Relaxed surfaces of MgIn (Fd-3m)

Miller indices refer to the conventional cell with roughly a = 9.0 Å. A slab's termination, or an adsorbate's site, needn't be the most stable one. Unless it was free, the lattice is the bulk crystal's, which may come from another functional.

A (111) slab (12 In and 12 Mg atoms), relaxed in r2SCAN with the first 8 atoms held:
24
Lattice="6.4246 0 0 -3.2123 5.5639 0 0 0 27.4542" pbc="T T F"
In 0 1.855 12.416
In 3.212 1.855 12.416
Mg -1.606 4.637 12.416
In 1.606 4.637 12.416
Mg 1.606 0.927 15.039
In 4.818 0.927 15.039
Mg 0 3.709 15.039
Mg 3.212 3.709 15.039
In 1.606 0.933 7.082
Mg 4.818 0.927 7.149
In 0.005 3.706 7.082
In 3.208 3.706 7.082
Mg -1.606 2.788 9.742
In 1.606 2.782 9.721
Mg -3.207 5.561 9.742
Mg -0.005 5.561 9.742
In -1.606 2.803 17.739
Mg 1.606 2.782 17.657
In -3.194 5.553 17.739
In -0.018 5.553 17.739
Mg -0.004 1.852 20.318
Mg 3.216 1.852 20.318
Mg 1.606 4.641 20.318
In -1.606 4.637 20.574

A (110) slab (16 In and 16 Mg atoms), relaxed in r2SCAN:
32
Lattice="6.4246 0 0 0 9.0858 0 0 0 27.1893" pbc="T T F"
In 4.818 2.177 7.254
Mg 1.606 2.303 7.418
In 3.235 4.464 8.763
In 6.402 4.464 8.763
Mg 3.227 0.055 8.873
Mg 6.41 0.055 8.873
In 1.606 6.794 10.084
Mg 4.818 6.763 10.247
Mg 1.606 2.285 10.549
In 4.818 2.325 10.522
In 0.004 0.006 12.007
In 3.208 0.006 12.007
Mg 0.005 4.575 11.991
Mg 3.207 4.575 11.991
In 1.606 6.816 13.443
Mg 4.818 6.855 13.496
Mg 1.606 2.312 13.694
In 4.818 2.273 13.747
Mg 3.218 0.032 15.198
Mg 6.419 0.032 15.198
In 3.216 4.549 15.183
In 6.42 4.549 15.183
Mg 4.818 6.828 16.64
In 1.606 6.868 16.667
Mg 1.606 2.22 16.942
In 4.818 2.251 17.105
Mg 0.015 4.598 18.316
Mg 3.198 4.598 18.316
In 0.023 9.006 18.426
In 3.189 9.006 18.426
Mg 4.818 6.845 19.771
In 1.606 6.72 19.935

A (331) slab (20 In and 20 Mg atoms), relaxed in r2SCAN with the first 16 atoms held:
40
Lattice="6.4246 0 0 3.2123 14.0022 0 0 0 23.7199" pbc="T T F"
Mg 3.212 5.159 10.297
Mg 6.425 5.159 10.297
In 4.818 12.16 10.297
Mg 8.031 12.16 10.297
In 3.212 0.737 11.339
In 6.425 0.737 11.339
Mg 4.818 7.738 11.339
In 8.031 7.738 11.339
Mg 1.606 3.316 12.381
In 4.818 3.316 12.381
Mg 3.212 10.317 12.381
Mg 6.425 10.317 12.381
In 3.212 5.896 13.423
In 6.425 5.896 13.423
In 4.818 12.897 13.423
Mg 8.031 12.897 13.423
In 4.817 11.652 7.057
In 3.212 4.562 7.201
In 6.411 4.553 7.217
Mg 8.029 11.547 7.275
In 8.022 7.081 8.247
Mg 0.018 0.047 8.283
Mg 3.191 0.049 8.283
Mg 4.814 7.058 8.256
In 4.815 2.58 9.147
In 3.219 9.623 9.117
In 6.409 9.622 9.121
Mg 1.605 2.622 9.163
Mg 3.217 1.46 14.489
Mg 6.428 1.457 14.485
Mg 4.819 8.503 14.575
In 8.026 8.506 14.697
Mg 1.61 3.994 15.479
In 3.249 11.073 15.524
In 6.384 11.076 15.503
In 4.825 3.907 15.632
Mg 3.212 6.46 16.419
Mg 6.426 6.459 16.417
Mg 8.032 13.508 16.42
In 4.818 13.694 16.591

A (100) slab (12 In and 12 Mg atoms), relaxed in r2SCAN:
24
Lattice="6.4246 0 0 0 6.4246 0 0 0 25.6972" pbc="T T F"
In 1.606 1.571 7.01
In 1.606 4.854 7.01
Mg 4.818 1.6 7.251
Mg 4.818 4.825 7.251
Mg 0.05 0 9.436
Mg 3.162 0 9.436
In 0.057 3.212 9.373
In 3.156 3.212 9.373
Mg 1.606 1.607 11.719
In 4.818 1.615 11.663
Mg 1.606 4.817 11.719
In 4.818 4.81 11.663
In 0.009 0 14.035
In 3.204 0 14.035
Mg 0.001 3.212 13.978
Mg 3.211 3.212 13.978
In 1.606 1.663 16.324
Mg 4.818 1.656 16.261
In 1.606 4.762 16.324
Mg 4.818 4.768 16.261
Mg 3.219 0 18.446
Mg 6.418 0 18.446
In 3.248 3.212 18.687
In 6.389 3.212 18.687
